Relaxed structures: F-43m CdS(110) on R-3m Ba3P2O8(01-15)

5 cells of CdS(110) on 2 of Ba3P2O8(01-15), with [001] along [2-1-10]; the film is strained by +2.7% and −4.9% in the plane and +1.9% along its normal. The learned potential PET-MAD placed the film on the substrate, for up to three pairs of terminations. DFT then relaxed up to 6 Å on each side of the interface, with the rest of the substrate held and the rest of the film rigid, and the same atoms of each slab alone.

The strained slab of F-43m CdS(110) alone (55 Cd and 55 S atoms), relaxed in r2SCAN+rVV10:
110
Lattice="5.575 0 0 0 21.288 0 0 0 34.56" pbc="T T F"
S 0.771 3.027 6.592
S 0.77 7.285 6.592
S 0.771 11.542 6.592
S 0.771 15.8 6.591
S 0.771 20.057 6.592
Cd 5.263 0.899 7.205
Cd 5.263 5.156 7.206
Cd 5.264 9.414 7.206
Cd 5.263 13.672 7.206
Cd 5.263 17.93 7.207
Cd 2.061 3.024 8.746
Cd 2.061 7.282 8.745
Cd 2.061 11.539 8.746
Cd 2.061 15.797 8.746
Cd 2.061 20.053 8.745
S 3.437 0.895 8.901
S 3.437 5.153 8.901
S 3.437 9.411 8.901
S 3.437 13.668 8.901
S 3.437 17.925 8.9
S 0.679 3.015 10.923
S 0.68 7.273 10.923
S 0.679 11.531 10.923
S 0.679 15.788 10.923
S 0.68 20.046 10.922
Cd 4.875 0.885 10.995
Cd 4.875 5.143 10.995
Cd 4.875 9.4 10.995
Cd 4.875 13.658 10.995
Cd 4.875 17.916 10.995
S 3.428 0.876 13.057
Cd 2.047 3.005 13.059
S 3.428 5.134 13.057
Cd 2.047 7.262 13.059
S 3.428 9.392 13.057
Cd 2.047 11.52 13.059
S 3.428 13.649 13.057
Cd 2.047 15.777 13.059
S 3.428 17.907 13.057
Cd 2.047 20.035 13.059
Cd 4.835 0.876 15.17
S 0.641 3.005 15.168
Cd 4.835 5.133 15.17
S 0.641 7.263 15.168
Cd 4.835 9.391 15.17
S 0.641 11.52 15.168
Cd 4.835 13.649 15.17
S 0.641 15.778 15.168
Cd 4.835 17.906 15.17
S 0.641 20.036 15.168
S 3.428 0.876 17.28
Cd 2.047 3.005 17.282
S 3.428 5.134 17.28
Cd 2.047 7.262 17.282
S 3.428 9.392 17.28
Cd 2.047 11.52 17.282
S 3.428 13.649 17.28
Cd 2.047 15.777 17.282
S 3.428 17.907 17.28
Cd 2.047 20.035 17.282
Cd 4.835 0.876 19.393
S 0.641 3.005 19.392
Cd 4.835 5.133 19.393
S 0.641 7.263 19.392
Cd 4.835 9.391 19.393
S 0.641 11.52 19.392
Cd 4.835 13.649 19.393
S 0.641 15.778 19.392
Cd 4.835 17.906 19.393
S 0.641 20.036 19.392
S 3.428 0.876 21.503
Cd 2.047 3.005 21.505
S 3.428 5.134 21.503
Cd 2.047 7.262 21.505
S 3.428 9.392 21.503
Cd 2.047 11.52 21.505
S 3.428 13.649 21.503
Cd 2.047 15.777 21.505
S 3.428 17.907 21.503
Cd 2.047 20.035 21.505
Cd 4.873 0.885 23.566
S 0.678 3.015 23.64
Cd 4.873 5.143 23.566
S 0.678 7.272 23.64
Cd 4.873 9.4 23.566
S 0.678 11.53 23.64
Cd 4.873 13.658 23.566
S 0.678 15.787 23.64
Cd 4.873 17.916 23.566
S 0.678 20.045 23.64
S 3.436 0.895 25.661
S 3.436 5.153 25.661
S 3.436 9.41 25.661
S 3.436 13.668 25.661
S 3.436 17.926 25.661
Cd 2.061 3.024 25.817
Cd 2.061 7.281 25.817
Cd 2.061 11.539 25.817
Cd 2.061 15.797 25.817
Cd 2.061 20.054 25.817
Cd 5.265 0.898 27.355
Cd 5.265 5.156 27.355
Cd 5.265 9.414 27.355
Cd 5.265 13.671 27.355
Cd 5.265 17.929 27.355
S 0.774 3.026 27.969
S 0.774 7.284 27.969
S 0.774 11.542 27.969
S 0.774 15.799 27.969
S 0.774 20.057 27.969
